Relaxed surfaces of BN (R3m)

Miller indices refer to the conventional cell with roughly a = 2.5 Å, c = 31.6 Å. A slab's termination, or an adsorbate's site, needn't be the most stable one. Unless it was free, the lattice is the bulk crystal's, which may come from another functional.

A (10-11) slab (25 B and 25 N atoms), relaxed in r2SCAN with the first 16 atoms held:
50
Lattice="2.5456 0 0 -1.2728 10.525 0 0 0 23.2604" pbc="T T F"
B 1.273 4.345 9.779
N 1.273 1.72 9.963
B 1.273 0.147 10.073
N 1.273 8.118 10.988
B 1.273 6.546 11.098
N 1.273 3.921 11.282
B 1.273 2.349 11.392
N 0 10.251 11.576
B 0 8.691 11.685
N 0 6.071 11.868
B 0 4.499 11.978
N 0 1.874 12.162
B 0 0.301 12.272
N 0 8.272 13.187
B 0 6.7 13.298
N 0 4.075 13.481
N 1.273 7.822 6.479
B 0 8.549 6.736
N 1.273 3.594 6.943
B 1.273 6.475 6.881
N 0 9.943 7.12
B 1.273 2.227 7.218
N 0 5.81 7.345
B 0 4.225 7.432
N 0 1.577 7.692
B 1.273 10.476 7.708
N 0 7.934 8.907
B 0 6.467 8.959
N 0 3.781 9.117
B 0 2.23 9.204
B 1.273 8.545 9.424
N 1.273 10.111 9.392
N 1.273 5.907 9.677
B 0 2.512 13.574
B 1.273 8.815 13.871
N 1.273 10.388 13.851
B 1.273 4.666 14.124
N 1.273 6.221 14.072
B 1.273 0.548 14.205
N 1.273 2.005 14.331
N 1.273 8.419 15.525
B 1.273 6.771 15.603
N 1.273 4.127 15.817
B 1.273 2.525 15.945
B 0 9.041 16.026
B 0 4.846 16.156
N 0 6.247 16.221
N 0 1.966 16.531
B 0 0.57 16.726
N 0 10.323 16.665

A (11-20) slab (40 B and 40 N atoms), relaxed in r2SCAN:
80
Lattice="4.4091 0 0 1.4697 10.4993 0 0 0 22.0895" pbc="T T F"
N 4.353 1.483 6.639
N 2.997 3.595 6.632
N 4.363 5.699 6.632
N 3.018 7.816 6.644
N 4.435 9.919 6.57
B 4.226 0.081 6.813
B 3.105 2.194 6.801
B 4.248 4.3 6.802
B 3.117 6.412 6.809
B 4.278 8.513 6.79
N 2.19 1.561 7.826
B 0.742 2.087 7.806
N 0.751 3.661 7.823
B 2.2 4.192 7.804
N 2.199 5.766 7.823
B 5.161 6.294 7.807
N 5.171 7.863 7.82
B 2.205 8.397 7.815
N 2.211 9.953 7.828
B 3.659 10.496 7.793
N 4.414 1.568 9.143
B 2.944 2.099 9.148
N 2.938 3.672 9.142
B 4.409 4.201 9.147
N 4.419 5.775 9.142
B 2.949 6.305 9.148
N 2.941 7.879 9.144
B 4.408 8.406 9.146
N 4.406 9.966 9.131
B 5.875 10.493 9.147
N 2.205 1.566 10.404
B 0.736 2.094 10.405
N 0.739 3.67 10.404
B 2.208 4.198 10.405
N 2.209 5.774 10.404
B 5.148 6.301 10.405
N 5.149 7.879 10.402
B 2.209 8.402 10.407
N 2.207 9.964 10.407
B 3.676 10.49 10.401
N 4.41 1.566 11.686
B 2.941 2.094 11.684
N 2.944 3.67 11.685
B 4.413 4.198 11.685
N 4.413 5.774 11.685
B 2.944 6.301 11.685
N 2.944 7.879 11.687
B 4.413 8.402 11.682
N 4.411 9.964 11.683
B 1.471 10.49 11.688
N 2.21 1.568 12.946
B 0.74 2.099 12.942
N 0.734 3.672 12.948
B 2.205 4.201 12.942
N 2.214 5.775 12.948
B 5.153 6.305 12.941
N 5.146 7.879 12.946
B 2.203 8.406 12.944
B 3.671 10.493 12.942
N 2.201 9.966 12.959
N 4.395 1.561 14.264
B 2.947 2.087 14.284
N 2.956 3.661 14.266
B 4.405 4.192 14.285
N 4.403 5.766 14.267
B 2.956 6.294 14.283
N 2.967 7.863 14.269
B 4.41 8.397 14.274
N 4.416 9.953 14.261
B 5.863 10.496 14.297
B 2.022 0.081 15.276
B 0.9 2.194 15.288
B 2.044 4.3 15.287
B 0.913 6.412 15.281
B 2.074 8.513 15.299
N 5.222 7.816 15.445
N 2.148 1.483 15.451
N 0.792 3.595 15.458
N 2.158 5.699 15.457
N 2.231 9.919 15.52
